Relaxed surfaces of Bi2Sr7Sn23O32 (P1)

Miller indices refer to the conventional cell with roughly a = 7.7 Å, b = 9.6 Å, c = 23.8 Å, alpha = 51.8°, beta = 90.0°, gamma = 112.9°. A slab's termination, or an adsorbate's site, needn't be the most stable one. Unless it was free, the lattice is the bulk crystal's, which may come from another functional.

A (1-10) slab (4 Bi, 64 O, 46 Sn and 14 Sr atoms), relaxed in r2SCAN with the first 43 atoms held:
128
Lattice="9.6915 0 0 -4.7498 18.8171 0 0 0 28.4252" pbc="T T F"
O 7.799 1.365 12.607
O -0.678 15.6 12.592
Bi 4.997 5.511 12.675
O 3.396 8.887 12.707
O 0.327 3.496 12.762
O 1.421 6.198 12.826
O 5.624 10.767 12.795
O -2.268 13.113 12.766
O 1.542 17.604 12.839
Sr 1.107 1.137 13
Sn 5.349 12.773 13.04
Sr 2.361 15.217 13.009
Sn -0.527 17.655 12.996
Sn 7.943 3.404 13.12
O 3.088 3.741 13.101
O 6.124 8.009 13.101
Sn 1.492 8.232 13.116
Sr -1.5 10.467 13.1
O 0.592 13.208 13.127
O 4.435 17.832 13.126
Sn 1.432 4.638 14.125
Sn 4.806 9.318 14.104
Bi -1.044 14.171 14.081
Sn 2.747 18.758 14.079
Sn 4.29 2.454 14.314
Sn 7.571 7.035 14.338
Sn 1.8 11.886 14.326
Sn -4.085 16.498 14.3
O 2.533 1.528 14.964
O 3.83 15.719 14.965
O -1.788 8.957 15.189
O 0.031 11.32 15.226
O 1.89 13.546 15.587
O 4.142 3.901 15.728
O 6.067 6.732 15.691
O -4.036 18.033 15.659
Sn -0.06 9.435 16.202
Sn -0.274 2.2 16.301
Sn 3.727 14.172 16.335
Sn 2.498 0.027 16.388
Sn -2.824 11.707 16.522
Sn 0.952 16.42 16.495
Sn 3.045 7.018 16.579
Sn 1.367 4.741 8.051
Sn 4.815 9.406 8.098
Sn -0.933 14.122 8.112
Sn 2.898 18.789 8.117
O 1.104 18.303 8.847
O -0.345 4.221 8.947
O -2.71 13.675 8.931
O 1.144 6.508 8.973
O 3.062 9.143 9.048
O 4.9 11.217 8.98
O 7.437 1.738 9.08
O -1.018 15.886 9.094
Sn 6.386 4.571 9.655
Sn 2.651 0.039 9.832
Sn 6.642 11.855 9.83
Sn 2.849 7.243 9.887
Sn 3.832 14.121 9.869
Sn 0.743 16.597 9.889
Sn -0.538 2.463 9.965
Sn -0.025 9.438 9.952
Sr -2.661 15.28 10.936
O -0.492 17.935 10.945
Sr 5.854 1.256 10.956
Sn 2.885 3.563 10.996
O 7.792 3.672 11.017
O 4.978 3.759 11.027
Sr -0.312 5.967 11.011
O 6.648 6.152 11.041
O 1.34 8.229 11.016
Sn 6.314 8.191 10.998
Sr 3.303 10.663 10.999
Sn 0.488 12.901 10.989
O 5.307 13.017 10.978
Sn 4.299 17.603 11.017
O -3.34 17.748 11.097
O 2.517 13.15 11.17
O 3.01 1.528 11.284
O -1.384 8.586 11.322
O 4.328 15.568 11.343
O 0.57 10.906 11.388
Sn 5.899 4.757 16.485
Sr 0.299 12.907 17.483
Sr 3.987 17.822 17.502
Sn 5.816 1.178 17.587
O 1.261 1.255 17.569
O 7.973 1.417 17.618
Sr 2.59 3.691 17.619
O -1.212 10.7 17.559
O 2.637 15.51 17.571
O -0.009 3.663 17.741
Sn -0.486 5.681 17.653
O 4.396 5.813 17.663
Sr 6.243 8.117 17.724
Sn 3.523 10.522 17.745
Sn -2.427 15.286 17.665
O 1.611 6.117 17.766
O -0.316 15.382 17.75
O 5.619 10.744 17.868
O -2.309 13.206 17.902
O 1.316 17.915 17.863
O 3.512 8.496 18.078
Bi 7.961 2.912 19.361
O -1.358 8.477 19.397
O 1.756 13.279 19.429
O -4.218 17.814 19.374
O 4.132 3.707 19.512
O 6.287 6.429 19.549
Sr 1.319 7.811 19.468
O 3.368 0.654 19.622
O 6.121 1.433 19.612
Sr 5.655 12.696 19.57
Sr -0.403 17.301 19.561
Sn 1.245 0.949 19.744
O -0.346 5.931 19.708
O 0.832 10.379 19.743
Sn -1.287 10.453 19.652
Sn 2.476 15.233 19.668
O -2.323 15.621 19.693
Sn 4.351 5.762 19.782
O 3.733 11.125 19.828
O 4.471 14.813 19.831
Sn 4.489 2.084 20.741
Sn 7.86 6.87 20.764
Bi 2.029 11.726 20.777
Sn -3.959 16.302 20.754

A (100) slab (4 Bi, 64 O, 46 Sn and 14 Sr atoms), relaxed in r2SCAN with the first 44 atoms held:
128
Lattice="9.6612 0 0 -4.6012 18.7484 0 0 0 28.8298" pbc="T T F"
Sn 3.857 13.958 11.933
Sn -0.049 9.435 11.996
Sn 2.483 0.026 12.07
Sn 6.733 11.704 12.11
Sn 6.157 4.729 12.151
Sn -0.298 2.363 12.286
Sn 0.9 16.267 12.295
Sn 3.305 7.02 12.464
O -1.178 12.474 12.863
O 6.377 9.887 13.001
O 9.026 0.448 13.078
O 3.052 5.061 13.198
O 0.758 14.579 13.432
O 2.597 16.895 13.401
O 1.218 2.737 13.654
O 4.998 7.403 13.661
Bi 7.402 0.003 14.327
Sn 1.827 11.715 14.345
Sn -1.058 13.912 14.292
Sn 1.485 4.626 14.48
Sn -1.686 7.116 14.482
Sn 5.11 9.325 14.485
Sn -4.011 16.41 14.482
Sn 4.343 2.414 14.663
O 0.208 12.633 15.397
Sn 5.133 12.954 15.538
Sr 2.238 15.119 15.504
O 4.338 17.856 15.49
Sr 1.072 1.096 15.573
Sr 4.787 5.811 15.571
O 6.724 8.449 15.59
Sn -0.7 17.638 15.631
Sn 7.682 3.598 15.693
O 3.066 3.773 15.659
Sn 1.847 8.108 15.693
Bi -0.895 10.113 15.745
O 1.459 10.158 15.71
O 3.049 12.698 15.707
O 7.326 5.639 15.819
O 4.934 15.045 15.835
O -0.236 7.838 15.891
O -2.705 17.262 15.855
O 3.638 0.947 15.958
O 5.725 3.044 16.096
Sn 4.751 9.399 7.679
Sn 1.284 4.677 7.842
Sn -1.079 14.142 7.82
Sn 7.34 0.104 7.981
O 3.086 10.019 8.763
O -2.283 15.475 8.808
O 0.436 3.01 8.861
O -0.158 5.704 8.854
Sn -1.584 10.595 8.872
Sn 2.299 15.363 8.929
Sn 1.063 1.071 8.976
O 6.393 1.58 9.042
Sr 7.726 3.725 9.024
O 4.463 7.703 8.963
Bi 2.169 7.912 8.977
O 5.968 10.427 9.027
Sn 4.771 5.631 9.083
Sr 5.344 12.946 9.068
O 1.732 17.359 9.079
Sr -0.781 17.532 9.09
O -1.758 12.673 9.152
O 0.383 14.722 9.173
O 8.909 0.198 9.336
O 2.763 5.212 9.309
O 3.296 12.615 10.456
O 5.144 14.916 10.618
O 3.888 0.677 10.672
O 7.455 5.421 10.744
O -0.83 7.962 10.777
Sn 3.163 10.524 10.809
O 1.117 10.621 10.767
O -2.84 17.37 10.776
O 5.312 3.306 10.929
Sn -0.196 6.019 10.885
Sn -2.498 15.31 10.867
Sn 5.842 1.296 10.996
Sr 6.38 8.261 11.041
O -1.632 10.5 10.979
Sr 0.37 12.925 10.956
O 1.243 1.469 11.12
O 2.399 15.325 11.086
Sr 4.256 17.384 11.14
Sr 2.861 3.536 11.193
O 4.799 6.08 11.183
O 0.227 14.94 17.181
O 2.07 17.29 17.163
O 0.834 2.961 17.269
O 4.501 7.56 17.283
O 8.262 0.957 17.478
O -1.86 12.921 17.523
Sn 0.159 12.906 17.524
O 5.052 12.829 17.625
Sr -2.557 15.329 17.641
Sn 4.027 17.703 17.596
Sn 6.354 8.311 17.711
O 5.759 10.234 17.739
Sr 3.321 10.738 17.743
O -0.641 17.541 17.717
Sr 5.713 1.127 17.755
Sn 2.749 3.56 17.771
O 7.902 3.762 17.763
O 2.231 5.565 17.756
Sr -0.248 5.859 17.781
O 1.868 8.411 17.775
Sn 3.758 14.138 18.617
Sn 0.862 16.33 18.621
Sn -0.511 2.353 18.768
Sn 6.54 11.857 18.834
Sn 6.257 4.559 18.855
Sn 3.165 7.059 18.85
Sn 0.272 9.327 18.851
Sn -1.992 18.691 18.887
O 5.459 14.795 19.527
O 6.202 2.669 19.687
O -0.037 7.486 19.673
O 3.353 12.469 19.697
O -2.405 16.872 19.727
O 4.356 0.482 19.825
O 1.831 10.215 19.815
O 7.805 5.417 19.873
Sn 5.455 16.531 20.539
Sn 7.816 7.279 20.592
Sn 1.589 12.067 20.556
Bi 4.809 2.05 21.127

A (010) slab (4 Bi, 64 O, 46 Sn and 14 Sr atoms), relaxed in r2SCAN with the first 41 atoms held:
128
Lattice="7.6582 0 0 0.0529 23.8372 0 0 0 28.958" pbc="T T F"
O 2.635 8.956 12.138
O 2.688 14.96 12.056
O 6.436 2.868 12.846
O 6.586 6.285 13.015
O 6.466 17.941 13.045
O 6.11 20.841 13.141
O 6.625 12.087 13.197
O 6.092 23.823 13.173
Sn 7.659 4.514 13.371
O 3.826 1.832 13.523
O 6.023 15.036 13.531
O 6.029 9.147 13.563
Sn 0.054 10.349 13.611
Sn 7.648 16.317 13.584
O 3.934 19.01 13.589
Sn 7.505 22.382 13.582
Sr 3.934 22.459 13.629
O 3.951 7.064 13.715
Sr 3.889 10.336 13.797
O 4.019 13.001 13.758
Sr 3.909 16.338 13.789
Bi 3.792 4.495 14.293
Sn 5.775 1.707 14.394
Sn 5.863 19.308 14.502
Sn 1.998 1.557 14.597
Sn 5.88 7.338 14.598
Sn 2.091 7.344 14.732
Sn 5.915 13.33 14.665
Sn 2.104 19.341 14.758
Sn 2.238 13.285 14.862
O 3.001 0.027 15.581
O 3.056 8.904 15.745
O 3.141 20.855 15.674
O 3.191 14.872 15.811
O 2.852 3.007 15.859
O 3.042 17.862 15.875
O 2.966 5.879 16.035
O 3.132 11.934 16.181
Sn 2.167 22.378 16.782
Sn 5.842 22.382 16.84
Sn 2.176 16.33 16.93
Sn 6.136 7.315 7.857
Bi 0.706 9.35 7.875
Sn 6.986 19.172 8.068
Sn 5.477 1.447 8.604
Sn 5.49 13.266 8.724
O 6.576 8.995 9.162
O 6.799 6.057 9.264
O 6.735 0.046 9.389
O 6.691 2.836 9.396
O 6.69 14.727 9.405
O 7.076 20.633 9.393
O 7.229 17.894 9.586
O 6.702 11.97 9.693
Sn 1.912 4.512 10.135
Sn 5.904 4.511 10.307
Sn 6.066 22.226 10.288
Sn 6.082 16.383 10.412
Sn 2.064 22.376 10.446
Sn 2.026 16.186 10.461
Sn 2.094 10.251 10.624
Sn 5.888 10.326 10.578
Sr 0.14 7.336 11.166
Sr 0.065 1.483 11.28
O 2.154 2.801 11.323
O 0.107 4.611 11.281
Sn 3.75 1.598 11.422
O 2.297 6.143 11.405
Sr 0.128 13.352 11.422
O 0.176 22.286 11.45
O 0.138 10.037 11.501
O 0.176 15.964 11.52
O 2.333 17.953 11.518
Bi 3.944 19.302 11.507
Sn 3.907 7.35 11.568
Sr 0.252 19.469 11.556
O 2.25 12.015 11.743
Sn 3.844 13.316 11.662
O 2.575 20.836 11.829
O 2.597 23.787 11.843
Sn 5.792 4.414 16.901
Sn 2.154 10.291 17.018
Sn 5.776 10.284 17.063
Sn 5.82 16.312 17.07
Sn 2.04 4.391 17.235
Sr 4.127 1.438 17.801
O 3.971 22.58 17.801
Sr 4.2 7.375 17.889
Sr 4.185 13.422 17.99
Sr 3.955 19.441 17.978
Sn 7.614 19.518 18.021
O 6.206 0.109 18.064
Sn 0.13 1.387 18.111
O 6.341 2.948 18.137
O 3.95 4.295 18.065
O 3.911 9.994 18.149
O 3.944 16.058 18.086
O 6.025 20.76 18.062
O 6.26 5.936 18.185
Sn 0.165 7.311 18.167
O 6.215 17.871 18.272
O 6.427 8.874 18.426
O 6.203 11.869 18.36
Bi 0.147 13.284 18.369
O 6.463 14.891 18.563
O 2.669 20.895 19.51
O 2.868 0.544 19.654
O 2.576 17.94 19.716
O 3.026 12.272 19.775
O 3.21 6.528 19.864
Sr 0.107 16.8 19.943
Sr 7.463 4.288 20.028
O 1.993 15.055 20.046
O 0.158 19.227 20.032
Sn 3.945 22.547 19.966
O 0.17 1.812 20.096
Sn 3.966 4.626 20.222
O 0.286 6.938 20.173
Sr 7.356 10.262 20.222
Sn 3.753 10.399 20.244
Sn 3.696 16.33 20.192
O 2.202 3.665 20.308
O 1.965 9.399 20.328
O 0.246 12.712 20.364
Sn 1.941 19.637 20.951
Sn 1.926 1.661 21.134
Sn 1.962 7.445 21.245
Sn 2.024 13.349 21.259

A (010) slab (4 Bi, 64 O, 46 Sn and 14 Sr atoms), relaxed in r2SCAN with the first 41 atoms held:
128
Lattice="7.6582 0 0 0.0529 23.8372 0 0 0 28.958" pbc="T T F"
O 2.635 8.956 12.138
O 2.688 14.96 12.056
O 6.436 2.868 12.846
O 6.586 6.285 13.015
O 6.466 17.941 13.045
O 6.11 20.841 13.141
O 6.625 12.087 13.197
O 6.092 23.823 13.173
Sn 7.659 4.514 13.371
O 3.826 1.832 13.523
O 6.023 15.036 13.531
O 6.029 9.147 13.563
Sn 0.054 10.349 13.611
Sn 7.648 16.317 13.584
O 3.934 19.01 13.589
Sn 7.505 22.382 13.582
Sr 3.934 22.459 13.629
O 3.951 7.064 13.715
Sr 3.889 10.336 13.797
O 4.019 13.001 13.758
Sr 3.909 16.338 13.789
Bi 3.792 4.495 14.293
Sn 5.775 1.707 14.394
Sn 5.863 19.308 14.502
Sn 1.998 1.557 14.597
Sn 5.88 7.338 14.598
Sn 2.091 7.344 14.732
Sn 5.915 13.33 14.665
Sn 2.104 19.341 14.758
Sn 2.238 13.285 14.862
O 3.001 0.027 15.581
O 3.056 8.904 15.745
O 3.141 20.855 15.674
O 3.191 14.872 15.811
O 2.852 3.007 15.859
O 3.042 17.862 15.875
O 2.966 5.879 16.035
O 3.132 11.934 16.181
Sn 2.167 22.378 16.782
Sn 5.842 22.382 16.84
Sn 2.176 16.33 16.93
Bi 0.647 9.275 7.806
Sn 6.039 7.315 7.894
Sn 6.98 19.171 8.068
Sn 5.477 1.441 8.6
Sn 5.509 13.261 8.72
O 6.589 8.964 9.205
O 6.781 6.042 9.259
O 6.735 0.041 9.388
O 6.685 2.83 9.397
O 6.701 14.727 9.404
O 7.075 20.631 9.395
O 7.23 17.892 9.584
O 6.723 11.968 9.69
Sn 1.911 4.511 10.142
Sn 5.896 4.504 10.309
Sn 6.065 22.223 10.288
Sn 6.084 16.38 10.41
Sn 2.064 22.376 10.448
Sn 2.028 16.186 10.461
Sn 2.086 10.254 10.618
Sn 5.896 10.333 10.584
Sr 0.128 7.332 11.152
Sr 0.062 1.482 11.278
O 2.151 2.801 11.334
O 0.103 4.606 11.283
Sn 3.747 1.598 11.421
O 2.29 6.138 11.418
Sr 0.136 13.353 11.426
O 0.136 10.032 11.51
O 0.177 15.966 11.521
O 2.334 17.952 11.519
Bi 3.944 19.302 11.507
O 0.176 22.285 11.451
Sn 3.898 7.351 11.566
Sr 0.252 19.467 11.555
Sn 3.843 13.312 11.661
O 2.253 12.011 11.756
O 2.574 20.836 11.83
O 2.594 23.786 11.847
Sn 5.756 4.418 16.913
Sn 2.149 10.293 17.013
Sn 5.77 10.287 17.061
Sn 5.818 16.314 17.07
Sn 2.029 4.391 17.231
Sr 4.12 1.433 17.8
O 3.97 22.583 17.802
Sr 4.189 7.386 17.893
Sr 4.182 13.424 17.989
Sr 3.955 19.441 17.978
Sn 7.612 19.52 18.023
O 6.203 0.112 18.061
Sn 0.125 1.392 18.109
O 6.333 2.953 18.135
O 3.931 4.287 18.078
O 3.903 9.997 18.149
O 3.943 16.059 18.087
O 6.024 20.762 18.065
O 6.244 5.937 18.187
Sn 0.153 7.311 18.167
O 6.213 17.872 18.273
O 6.418 8.875 18.426
O 6.2 11.87 18.361
Bi 0.144 13.285 18.368
O 6.462 14.893 18.563
O 2.667 20.897 19.51
O 2.857 0.546 19.653
O 2.576 17.942 19.717
O 3.02 12.275 19.775
O 3.196 6.53 19.865
Sr 0.105 16.801 19.943
Sr 7.449 4.291 20.031
O 1.991 15.058 20.047
O 0.157 19.227 20.033
Sn 3.938 22.549 19.967
O 0.159 1.815 20.094
Sn 3.948 4.63 20.232
O 0.273 6.937 20.173
Sr 7.347 10.268 20.221
Sn 3.743 10.401 20.244
Sn 3.695 16.331 20.193
O 2.185 3.67 20.318
O 1.954 9.4 20.326
O 0.241 12.715 20.364
Sn 1.94 19.638 20.951
Sn 1.913 1.66 21.135
Sn 1.948 7.449 21.245
Sn 2.019 13.352 21.26

A (2-10) slab (6 Bi, 96 O, 69 Sn and 21 Sr atoms), relaxed in r2SCAN with the first 64 atoms held:
192
Lattice="17.7767 0 0 1.791 17.6825 0 0 0 25.1103" pbc="T T F"
Sn 8.78 2.206 11.529
Sn 10.878 15.902 11.531
Sn 4.852 6.245 11.62
Sn 13.565 6.2 11.645
Sn 1.029 6.693 11.563
Sn 18.56 10.646 11.641
Sn 9.625 10.799 11.58
Sn 5.79 11.14 11.614
Sn 14.676 11.312 11.593
Sn 14.673 15.19 11.577
Sn 4.938 2.289 11.737
Sn 13.972 2.51 11.706
Sn 10.027 7.096 11.686
O 11.149 13.875 11.728
Sn 5.644 15.001 11.659
Sn 1.97 15.654 11.727
Sn 17.548 1.638 11.792
O 10.838 1.746 11.807
O 16.772 7.166 11.785
O 4.405 8.28 11.773
O 18.257 12.671 11.754
O 14.653 17.238 11.831
O 2.878 2.715 11.862
O 8.899 16.336 11.876
O 14.691 9.246 12.071
O 12.706 11.439 12.107
O 4.692 0.252 12.219
O 9.145 4.103 12.199
O 16.666 15.151 12.194
O 0.726 4.761 12.26
O 6.727 6.523 12.34
O 2.701 10.706 12.365
O 7.711 11.026 12.421
O 5.654 13.037 12.527
O 13.721 4.351 12.578
O 9.914 9.001 12.578
O 3.839 15.476 12.612
O 15.772 2.175 12.734
O 11.863 6.706 12.672
O 19.26 17.43 12.678
Sn 11.491 0.398 13.219
Sn 7.643 4.967 13.414
Bi 16.04 8.328 13.368
O 10.225 11.717 13.416
Sn 11.932 12.958 13.361
Bi 7.868 13.176 13.369
Sn 17.347 13.579 13.376
Sr 2.527 0.159 13.458
O 13.121 1.774 13.511
Sn 2.138 3.812 13.455
Sr 11.223 4.125 13.477
Sr 16.284 4.616 13.464
O 9.153 6.499 13.493
O 14.641 6.733 13.485
Sn 3.551 9.134 13.453
Sr 12.298 9.264 13.477
O 5.279 10.359 13.549
O 19.172 14.64 13.516
O 6.572 15.469 13.527
Sn 7.939 17.119 13.485
O 0.768 2.162 13.581
Sr 7.351 8.566 13.56
Sr 3.293 12.81 13.568
Sr 16.835 17.333 13.55
Sn 9.154 5.124 6.668
Sn 14.116 6.5 7.335
Sn 0.206 1.816 7.462
Sn 1.862 15.314 7.621
Sn 4.744 2.178 7.724
Sn 4.573 6.094 7.689
Sn 5.834 10.842 7.696
Sn 8.891 2.025 7.794
Sn 0.951 6.767 7.848
Sn 14.929 11.296 7.838
Sn 14.57 15.068 7.842
Sn 10.911 15.966 7.812
O 10.651 5.223 7.934
Sn 18.483 10.503 7.92
Sn 9.857 10.97 8.003
O 7.636 5.594 8.063
Sn 5.735 15.073 8.147
Sn 13.758 2.595 8.161
O 17.756 15.68 8.248
O 13.88 8.251 8.26
O 5.703 8.881 8.256
O 11.819 10.751 8.318
O 3.976 11.131 8.348
O 13.948 0.608 8.392
O 2.08 1.808 8.425
O 6.852 2.325 8.392
O 17.752 3.611 8.398
O 15.827 6.25 8.373
O 10.087 12.936 8.357
O 1.675 13.471 8.438
O 7.718 15.163 8.363
O 5.753 17.051 8.415
O 11.785 2.463 8.606
O 4.727 4.141 8.581
O 9.085 0.241 8.72
O 2.885 6.565 8.734
O 14.626 13.144 8.686
O 12.693 15.482 8.735
O 18.416 8.581 8.796
O 16.748 11.074 8.88
Sn 7.22 7.732 9.091
Bi 17.533 17.517 9.305
Bi 6.819 4.226 9.502
Sn 12.533 9.215 9.485
O 9.181 3.126 9.576
Sn 11.059 4.17 9.611
Sn 16.471 4.67 9.558
O 5.615 6.512 9.606
Sr 3.407 8.935 9.592
Sn 3.086 12.527 9.602
Sr 12.25 13.021 9.625
Sn 8.631 13.768 9.586
Sr 11.72 0.18 9.67
Sn 2.716 0.354 9.715
Sr 2.177 3.944 9.704
O 18.215 5.88 9.733
Sr 16.025 8.479 9.692
O 14.145 10.549 9.717
Sr 17.152 13.639 9.675
O 10.03 15.386 9.659
O 15.34 15.61 9.676
Sr 8.153 17.301 9.67
O 4.501 1.578 9.77
O 1.707 10.938 9.776
Sn 13.808 2.521 15.373
Sn 4.689 6.173 15.41
Sn 13.732 6.349 15.41
Sn 9.823 6.965 15.427
Sn 9.582 11.003 15.361
Sn 14.771 11.345 15.435
Sn 5.626 15.064 15.444
Sn 1.899 15.544 15.384
Sn 17.628 1.839 15.486
Sn 8.537 2.109 15.488
Sn 4.886 2.216 15.496
Sn 14.441 15.21 15.518
O 5.109 17.061 15.545
O 17.217 3.837 15.554
O 10.012 4.927 15.553
Sn 0.832 6.704 15.585
O 13.678 8.403 15.622
Sn 18.461 10.521 15.602
O 11.642 10.622 15.646
Sn 5.763 11.091 15.595
O 3.768 11.635 15.649
Sn 10.681 15.773 15.567
O 17.635 16.022 15.613
O 7.815 7.461 15.669
O 11.86 2.736 15.816
O 13.703 0.481 16.027
O 8.768 0.075 16.147
O 4.67 4.187 16.242
O 15.642 6.398 16.25
O 14.574 13.247 16.226
O 1.553 13.685 16.247
O 2.81 6.554 16.274
O 5.395 9.152 16.297
O 9.87 12.815 16.27
O 1.704 1.987 16.366
O 6.718 2.181 16.448
O 18.281 8.584 16.445
O 16.612 11.052 16.432
O 7.398 15.329 16.388
O 12.63 15.522 16.432
Sr 11.075 0.497 16.807
Sr 16.979 13.476 16.934
Sr 12.194 12.974 16.951
Sr 3.125 8.846 17.117
Sn 12.407 9.318 17.067
O 9.577 2.425 17.243
Sn 10.854 4.025 17.2
Sr 15.89 8.733 17.159
O 13.974 10.662 17.242
Bi 16.864 17.145 17.204
Sn 2.608 0.291 17.285
O 4.356 1.323 17.282
Sr 2.459 4.186 17.299
Sn 16.445 4.735 17.282
O 5.435 6.553 17.327
Sn 2.958 12.558 17.339
Sr 8.311 17.478 17.273
O 18.25 5.698 17.366
Sn 6.87 8.08 17.384
O 1.683 10.935 17.359
O 15.545 15.569 17.378
Sn 8.5 13.893 17.496
O 9.913 15.38 17.454
Bi 6.355 4.415 17.748
